Relaxed structures from a DFT study of OH adsorbed on TiN(111), with a full layer of NH in the places of the next N

They can include metastable forms and reference structures, such as a clean host or a free molecule. Learned potentials proposed many of the starting structures, and made any amorphous part.

A slab (H13N48O13Ti48), relaxed in r2SCAN+rVV10 with the first 48 atoms held:
122
Lattice="10.3475 0 0 -5.1737 8.9612 0 0 0 27" pbc="T T F"
O 1.725 0 5
O 6.898 0 5
O -0.862 1.494 5
O 4.311 1.494 5
O 1.725 2.987 5
O 6.898 2.987 5
O -0.862 4.481 5
O 4.311 4.481 5
O -3.449 5.974 5
O 1.725 5.974 5
O -0.862 7.468 5
O 4.311 7.468 5
Ti 3.449 0 5.95
Ti 8.623 0 5.95
Ti 0.862 1.494 5.95
Ti 6.036 1.494 5.95
Ti -1.725 2.987 5.95
Ti 3.449 2.987 5.95
Ti 0.862 4.481 5.95
Ti 6.036 4.481 5.95
Ti -1.725 5.974 5.95
Ti 3.449 5.974 5.95
Ti -4.311 7.468 5.95
Ti 0.862 7.468 5.95
N 0 0 7.17
N 5.174 0 7.17
N 2.587 1.494 7.17
N 7.761 1.494 7.17
N 0 2.987 7.17
N 5.174 2.987 7.17
N -2.587 4.481 7.17
N 2.587 4.481 7.17
N 0 5.974 7.17
N 5.174 5.974 7.17
N -2.587 7.468 7.17
N 2.587 7.468 7.17
Ti 1.725 0 8.389
Ti 6.898 0 8.389
Ti -0.862 1.494 8.389
Ti 4.311 1.494 8.389
Ti 1.725 2.987 8.389
Ti 6.898 2.987 8.389
Ti -0.862 4.481 8.389
Ti 4.311 4.481 8.389
Ti -3.449 5.974 8.389
Ti 1.725 5.974 8.389
Ti -0.862 7.468 8.389
Ti 4.311 7.468 8.389
N 3.448 0.001 9.612
N 8.617 0.001 9.608
N 0.861 1.494 9.61
N 6.036 1.495 9.61
N -1.724 2.991 9.609
N 3.453 2.982 9.611
N 0.864 4.48 9.61
N 6.038 4.482 9.609
N -1.721 5.981 9.612
N 3.45 5.973 9.61
N -4.312 7.468 9.611
N 0.863 7.468 9.611
Ti 5.173 0.003 10.829
Ti 10.332 0.001 10.819
Ti 2.58 1.493 10.833
Ti 7.765 1.503 10.827
Ti 0.001 2.99 10.84
Ti 5.18 2.994 10.829
Ti -2.579 4.494 10.822
Ti 2.595 4.469 10.823
Ti 0.008 5.972 10.83
Ti 5.175 5.974 10.84
Ti -2.594 7.474 10.835
Ti 2.59 7.462 10.826
N 6.9 0 12.039
N -0.86 1.493 12.048
N 4.311 1.494 12.048
N 1.727 2.992 12.05
N 6.893 2.977 12.049
N 1.719 5.986 12.047
N -0.863 7.468 12.049
N 4.314 7.471 12.048
N 1.739 0.001 12.05
N -0.865 4.48 12.051
N 4.308 4.484 12.051
N -3.448 5.973 12.05
Ti 8.634 0.005 13.271
Ti 0.87 1.496 13.28
Ti 6.02 1.464 13.34
Ti 3.449 3.003 13.278
Ti 8.622 2.983 13.287
Ti 0.862 4.484 13.283
Ti 6.036 4.487 13.283
Ti -1.724 5.968 13.279
Ti 3.448 5.989 13.286
Ti -4.304 7.474 13.281
Ti 0.845 7.511 13.344
Ti 3.511 0.006 13.368
N 0.003 0.001 14.348
N 5.182 0.001 14.299
N 0.001 2.987 14.348
N 5.176 5.978 14.348
N 2.582 1.502 14.356
N 7.769 1.496 14.351
N 5.174 2.998 14.352
N 2.586 4.485 14.351
N 7.76 4.479 14.351
N 0 5.966 14.352
N -2.591 7.463 14.355
N 2.596 7.468 14.352
H 7.718 1.411 15.364
H 2.587 1.512 15.37
H -0.016 2.97 15.362
H 5.178 2.958 15.366
H 2.575 4.499 15.366
H 7.751 4.452 15.365
H 0.004 5.993 15.367
H 5.157 5.977 15.363
H -2.585 7.439 15.369
H 2.543 7.541 15.365
H 5.143 8.955 15.362
H 0.787 8.959 15.939
O 1.315 8.96 16.775
H 5.833 0.006 17.476

A slab (H13N48O13Ti48), relaxed in r2SCAN+rVV10 with the first 48 atoms held:
122
Lattice="10.3475 0 0 -5.1737 8.9612 0 0 0 27" pbc="T T F"
O 1.725 0 5
O 6.898 0 5
O -0.862 1.494 5
O 4.311 1.494 5
O 1.725 2.987 5
O 6.898 2.987 5
O -0.862 4.481 5
O 4.311 4.481 5
O -3.449 5.974 5
O 1.725 5.974 5
O -0.862 7.468 5
O 4.311 7.468 5
Ti 3.449 0 5.95
Ti 8.623 0 5.95
Ti 0.862 1.494 5.95
Ti 6.036 1.494 5.95
Ti -1.725 2.987 5.95
Ti 3.449 2.987 5.95
Ti 0.862 4.481 5.95
Ti 6.036 4.481 5.95
Ti -1.725 5.974 5.95
Ti 3.449 5.974 5.95
Ti -4.311 7.468 5.95
Ti 0.862 7.468 5.95
N 0 0 7.17
N 5.174 0 7.17
N 2.587 1.494 7.17
N 7.761 1.494 7.17
N 0 2.987 7.17
N 5.174 2.987 7.17
N -2.587 4.481 7.17
N 2.587 4.481 7.17
N 0 5.974 7.17
N 5.174 5.974 7.17
N -2.587 7.468 7.17
N 2.587 7.468 7.17
Ti 1.725 0 8.389
Ti 6.898 0 8.389
Ti -0.862 1.494 8.389
Ti 4.311 1.494 8.389
Ti 1.725 2.987 8.389
Ti 6.898 2.987 8.389
Ti -0.862 4.481 8.389
Ti 4.311 4.481 8.389
Ti -3.449 5.974 8.389
Ti 1.725 5.974 8.389
Ti -0.862 7.468 8.389
Ti 4.311 7.468 8.389
N 3.443 0.002 9.609
N 8.622 0.001 9.611
N 0.863 1.496 9.61
N 6.035 1.494 9.61
N -1.72 2.982 9.611
N 3.449 2.99 9.61
N 0.864 4.482 9.61
N 6.037 4.48 9.609
N -1.723 5.973 9.609
N 3.452 5.981 9.61
N -4.311 7.469 9.61
N 0.861 7.469 9.611
Ti 0 0.005 10.828
Ti 5.158 0.002 10.822
Ti 2.589 1.503 10.831
Ti 7.754 1.492 10.831
Ti 0.008 2.994 10.832
Ti 5.177 2.99 10.84
Ti -2.579 4.47 10.822
Ti 2.594 4.496 10.822
Ti -0.001 5.975 10.84
Ti 5.179 5.97 10.826
Ti -2.581 7.463 10.825
Ti 2.581 7.474 10.833
N 1.726 0.003 12.042
N -0.862 1.494 12.05
N 4.314 1.492 12.05
N 6.9 2.992 12.05
N -3.454 5.985 12.043
N 1.726 5.972 12.05
N -0.86 7.471 12.05
N 4.309 7.468 12.042
N 6.912 0.001 12.05
N 1.718 2.976 12.052
N -0.865 4.483 12.05
N 4.31 4.481 12.05
Ti 6.04 1.498 13.282
Ti -1.729 3.004 13.275
Ti 3.449 2.985 13.281
Ti 0.864 4.485 13.283
Ti 6.033 4.49 13.286
Ti -1.724 5.987 13.286
Ti 3.454 5.97 13.28
Ti -4.328 7.508 13.32
Ti 0.872 7.471 13.281
Ti -1.714 8.959 13.278
Ti 8.678 0.006 13.363
Ti 0.84 1.456 13.36
N 5.177 0.001 14.35
N 5.173 2.987 14.348
N 2.587 4.479 14.349
N 0.004 5.975 14.348
N 5.175 5.969 14.348
N -2.581 7.465 14.35
N -5.169 8.956 14.295
N 2.595 1.494 14.356
N 7.753 1.502 14.355
N -0.001 2.998 14.354
N -2.588 4.486 14.352
N 2.585 7.462 14.356
H 2.589 1.445 15.369
H 7.763 1.508 15.369
H -0.024 2.987 15.368
H 5.166 2.994 15.362
H 2.594 4.475 15.364
H 7.734 4.51 15.366
H -0.015 5.978 15.362
H 5.195 6.056 15.361
H 2.618 7.435 15.37
H -2.681 7.486 15.362
H -0.006 8.945 15.364
H 5.508 8.349 15.968
O 5.758 7.903 16.814
H 5.437 8.485 17.506

A slab (H13N48O13Ti48), relaxed in rev-vdW-DF2 with the first 48 atoms held:
122
Lattice="10.362 0 0 -5.181 8.9737 0 0 0 27.0378" pbc="T T F"
O 1.727 0 5.007
O 6.908 0 5.007
O -0.863 1.496 5.007
O 4.317 1.496 5.007
O 1.727 2.991 5.007
O 6.908 2.991 5.007
O -0.863 4.487 5.007
O 4.317 4.487 5.007
O -3.454 5.982 5.007
O 1.727 5.982 5.007
O -0.863 7.479 5.007
O 4.317 7.479 5.007
Ti 3.454 0 5.958
Ti 8.635 0 5.958
Ti 0.863 1.496 5.958
Ti 6.045 1.496 5.958
Ti -1.727 2.991 5.958
Ti 3.454 2.991 5.958
Ti 0.863 4.487 5.958
Ti 6.045 4.487 5.958
Ti -1.727 5.982 5.958
Ti 3.454 5.982 5.958
Ti -4.317 7.479 5.958
Ti 0.863 7.479 5.958
N 0 0 7.18
N 5.181 0 7.18
N 2.591 1.496 7.18
N 7.772 1.496 7.18
N 0 2.991 7.18
N 5.181 2.991 7.18
N -2.591 4.487 7.18
N 2.591 4.487 7.18
N 0 5.982 7.18
N 5.181 5.982 7.18
N -2.591 7.479 7.18
N 2.591 7.479 7.18
Ti 1.727 0 8.401
Ti 6.908 0 8.401
Ti -0.863 1.496 8.401
Ti 4.317 1.496 8.401
Ti 1.727 2.991 8.401
Ti 6.908 2.991 8.401
Ti -0.863 4.487 8.401
Ti 4.317 4.487 8.401
Ti -3.454 5.982 8.401
Ti 1.727 5.982 8.401
Ti -0.863 7.479 8.401
Ti 4.317 7.479 8.401
N 0.864 1.489 9.626
N 6.045 1.497 9.622
N -1.721 2.981 9.611
N 3.461 3.003 9.61
N 0.864 4.488 9.622
N 6.045 4.493 9.626
N -1.732 5.987 9.626
N 3.459 5.986 9.626
N -4.317 7.479 9.626
N 0.852 7.478 9.611
N -1.733 8.971 9.626
N 3.46 8.972 9.626
Ti 2.612 1.533 10.821
Ti 7.784 1.497 10.849
Ti -0.005 2.982 10.847
Ti 5.176 3.003 10.847
Ti -2.57 4.455 10.819
Ti 2.603 4.488 10.847
Ti -0.005 5.994 10.848
Ti 2.552 7.48 10.819
Ti -0.005 8.966 10.845
Ti 5.204 6.024 10.9
Ti -2.631 7.48 10.896
Ti -5.159 8.94 10.897
N 1.74 0.023 12.052
N -0.858 1.489 12.064
N 4.312 1.498 12.059
N 1.731 2.987 12.06
N 6.912 2.998 12.059
N -0.869 4.488 12.06
N 4.323 4.496 12.064
N -3.439 5.961 12.05
N 1.73 5.989 12.059
N -0.871 7.479 12.062
N 4.291 7.48 12.051
N 1.731 8.97 12.06
Ti 3.42 0.015 13.25
Ti 0.894 1.472 13.251
Ti 6.048 1.498 13.278
Ti -1.713 2.978 13.319
Ti 3.467 3.013 13.322
Ti 0.864 4.492 13.278
Ti 6.075 4.517 13.252
Ti -1.762 5.976 13.25
Ti 3.464 6.024 13.253
Ti 0.843 7.483 13.317
Ti 3.466 8.939 13.252
N 5.178 0.008 14.365
N 2.599 1.51 14.369
N 7.77 1.49 14.365
N 0.009 2.992 14.366
N 5.188 2.995 14.365
N -2.583 4.477 14.368
N 2.59 4.495 14.365
N -0.004 5.978 14.364
N 2.577 7.479 14.368
N -0.054 0.094 14.547
N 5.128 5.894 14.542
N -2.479 7.481 14.54
Ti -4.31 7.482 15.11
H 5.162 0.077 15.387
H -0.367 0.647 15.356
H 7.697 1.444 15.386
H 2.588 1.486 15.392
H 0.076 3.022 15.387
H 5.257 2.951 15.386
H 2.517 4.53 15.386
H 7.766 4.489 15.392
H 4.818 5.342 15.354
H -0.019 5.896 15.385
H -1.872 7.478 15.372
H 2.578 7.472 15.392
O -4.259 7.477 16.94
H 5.431 7.527 17.633

A slab (H13N48O13Ti48), relaxed in vdW-DF2 with the first 48 atoms held:
122
Lattice="10.6041 0 0 -5.3021 9.1834 0 0 0 27.6696" pbc="T T F"
O 1.768 0 5.124
O 7.069 0 5.124
O -0.883 1.531 5.124
O 4.418 1.531 5.124
O 1.768 3.061 5.124
O 7.069 3.061 5.124
O -0.883 4.592 5.124
O 4.418 4.592 5.124
O -3.535 6.122 5.124
O 1.768 6.122 5.124
O -0.883 7.653 5.124
O 4.418 7.653 5.124
Ti 3.534 0 6.098
Ti 8.837 0 6.098
Ti 0.883 1.531 6.098
Ti 6.186 1.531 6.098
Ti -1.768 3.061 6.098
Ti 3.534 3.061 6.098
Ti 0.883 4.592 6.098
Ti 6.186 4.592 6.098
Ti -1.768 6.122 6.098
Ti 3.534 6.122 6.098
Ti -4.418 7.653 6.098
Ti 0.883 7.653 6.098
N 0 0 7.348
N 5.302 0 7.348
N 2.651 1.531 7.348
N 7.953 1.531 7.348
N 0 3.061 7.348
N 5.302 3.061 7.348
N -2.651 4.592 7.348
N 2.651 4.592 7.348
N 0 6.122 7.348
N 5.302 6.122 7.348
N -2.651 7.653 7.348
N 2.651 7.653 7.348
Ti 1.768 0 8.597
Ti 7.069 0 8.597
Ti -0.883 1.531 8.597
Ti 4.418 1.531 8.597
Ti 1.768 3.061 8.597
Ti 7.069 3.061 8.597
Ti -0.883 4.592 8.597
Ti 4.418 4.592 8.597
Ti -3.535 6.122 8.597
Ti 1.768 6.122 8.597
Ti -0.883 7.653 8.597
Ti 4.418 7.653 8.597
N 0.884 1.525 9.849
N 6.186 1.531 9.847
N -1.761 3.05 9.832
N 3.542 3.074 9.832
N 0.884 4.592 9.847
N 6.187 4.596 9.849
N -1.772 6.125 9.849
N 3.538 6.126 9.849
N -4.418 7.653 9.85
N 0.87 7.653 9.832
N -1.773 9.181 9.849
N 3.539 9.181 9.849
Ti 7.972 1.532 11.102
Ti 2.679 1.579 11.068
Ti -0.008 3.046 11.099
Ti 5.293 3.078 11.1
Ti -2.625 4.547 11.067
Ti 2.669 4.593 11.1
Ti -0.008 6.139 11.101
Ti 2.599 7.653 11.067
Ti -0.009 9.17 11.098
Ti 5.333 6.176 11.166
Ti -2.707 7.654 11.162
Ti -5.273 9.136 11.163
N 1.788 0.037 12.32
N -0.879 1.524 12.344
N 4.412 1.533 12.338
N 1.772 3.057 12.338
N 7.074 3.067 12.338
N -0.889 4.59 12.339
N 4.423 4.6 12.344
N -3.513 6.086 12.319
N 1.769 6.129 12.338
N -0.892 7.654 12.343
N 4.375 7.654 12.319
N 1.769 9.178 12.339
Ti 3.491 0.009 13.554
Ti 0.914 1.496 13.555
Ti 6.189 1.533 13.592
Ti 0.883 4.596 13.592
Ti 6.216 4.63 13.556
Ti -1.812 6.119 13.554
Ti 3.552 6.168 13.556
Ti 3.555 9.143 13.555
Ti -1.754 3.048 13.656
Ti 3.546 3.081 13.659
Ti 0.864 7.658 13.654
N 5.299 0.005 14.678
N 2.659 1.544 14.682
N 7.952 1.526 14.678
N 0.006 3.061 14.678
N 5.307 3.064 14.678
N -2.644 4.58 14.681
N 2.65 4.597 14.678
N -0.003 6.119 14.677
N 2.637 7.653 14.681
N -0.044 0.075 14.875
N 5.258 6.051 14.872
N -2.561 7.654 14.87
Ti -4.412 7.654 15.482
H 5.27 0.076 15.695
H -0.349 0.612 15.692
H 2.643 1.512 15.7
H 7.892 1.469 15.695
H 5.383 3.037 15.695
H 0.082 3.078 15.696
H 2.589 4.648 15.695
H 7.943 4.606 15.7
H 4.955 5.512 15.689
H -0.031 6.042 15.694
H 2.655 7.649 15.701
H -1.963 7.652 15.702
O -4.351 7.654 17.336
H 5.614 7.656 18.058

A slab (H13N48O13Ti48), relaxed in RPBE with the first 48 atoms held:
122
Lattice="10.4686 0 0 -5.2343 9.066 0 0 0 27.3159" pbc="T T F"
O 1.745 0 5.059
O 6.979 0 5.059
O -0.872 1.512 5.059
O 4.361 1.512 5.059
O 1.745 3.022 5.059
O 6.979 3.022 5.059
O -0.872 4.533 5.059
O 4.361 4.533 5.059
O -3.489 6.044 5.059
O 1.745 6.044 5.059
O -0.872 7.555 5.059
O 4.361 7.555 5.059
Ti 3.489 0 6.02
Ti 8.724 0 6.02
Ti 0.872 1.512 6.02
Ti 6.107 1.512 6.02
Ti -1.745 3.022 6.02
Ti 3.489 3.022 6.02
Ti 0.872 4.533 6.02
Ti 6.107 4.533 6.02
Ti -1.745 6.044 6.02
Ti 3.489 6.044 6.02
Ti -4.361 7.555 6.02
Ti 0.872 7.555 6.02
N 0 0 7.254
N 5.234 0 7.254
N 2.617 1.512 7.254
N 7.852 1.512 7.254
N 0 3.022 7.254
N 5.234 3.022 7.254
N -2.617 4.533 7.254
N 2.617 4.533 7.254
N 0 6.044 7.254
N 5.234 6.044 7.254
N -2.617 7.555 7.254
N 2.617 7.555 7.254
Ti 1.745 0 8.487
Ti 6.979 0 8.487
Ti -0.872 1.512 8.487
Ti 4.361 1.512 8.487
Ti 1.745 3.022 8.487
Ti 6.979 3.022 8.487
Ti -0.872 4.533 8.487
Ti 4.361 4.533 8.487
Ti -3.489 6.044 8.487
Ti 1.745 6.044 8.487
Ti -0.872 7.555 8.487
Ti 4.361 7.555 8.487
N 0.873 1.506 9.725
N 6.107 1.512 9.721
N -1.738 3.011 9.709
N 3.497 3.035 9.708
N 0.873 4.534 9.721
N 6.108 4.539 9.725
N -1.749 6.048 9.725
N 3.493 6.048 9.725
N -4.361 7.556 9.727
N 0.86 7.555 9.709
N -1.75 9.064 9.724
N 3.495 9.065 9.725
Ti 2.64 1.551 10.931
Ti -2.595 4.498 10.93
Ti 2.575 7.557 10.93
Ti 7.866 1.513 10.962
Ti -0.007 3.011 10.959
Ti 5.228 3.036 10.96
Ti 2.632 4.534 10.96
Ti -0.006 6.057 10.961
Ti 5.26 6.089 11.017
Ti -2.662 7.558 11.013
Ti -5.21 9.029 11.013
Ti -0.005 9.056 10.958
N 1.76 0.027 12.172
N -0.866 1.503 12.189
N 4.356 1.513 12.182
N 1.749 3.018 12.183
N 6.983 3.03 12.183
N -0.878 4.535 12.184
N 4.368 4.544 12.189
N -3.473 6.019 12.171
N 1.749 6.051 12.182
N -0.882 7.557 12.188
N 4.331 7.557 12.171
N 1.749 9.062 12.184
Ti 3.454 0.016 13.385
Ti 0.905 1.487 13.386
Ti 6.11 1.514 13.415
Ti 0.873 4.538 13.416
Ti 6.139 4.564 13.387
Ti -1.782 6.037 13.385
Ti 3.5 6.088 13.387
Ti 3.502 9.03 13.386
Ti -1.73 3.007 13.462
Ti 3.503 3.046 13.465
Ti 0.851 7.561 13.46
N 5.232 0.007 14.505
N 2.627 1.527 14.507
N 7.85 1.507 14.505
N 0.007 3.023 14.506
N 5.24 3.025 14.506
N -2.609 4.522 14.507
N 2.616 4.54 14.506
N -0.002 6.041 14.505
N 2.603 7.556 14.507
N -0.047 0.083 14.701
N 5.187 5.967 14.698
N -2.518 7.558 14.696
Ti -4.354 7.559 15.294
H 5.216 0.073 15.524
H -0.361 0.633 15.508
H 2.615 1.502 15.527
H 7.781 1.461 15.523
H 5.307 2.985 15.524
H 0.074 3.051 15.525
H 7.846 4.537 15.528
H 2.548 4.574 15.524
H 4.877 5.416 15.506
H -0.019 5.963 15.523
H -1.908 7.555 15.522
H 2.607 7.55 15.528
O -4.305 7.554 17.146
H 5.447 7.614 17.791
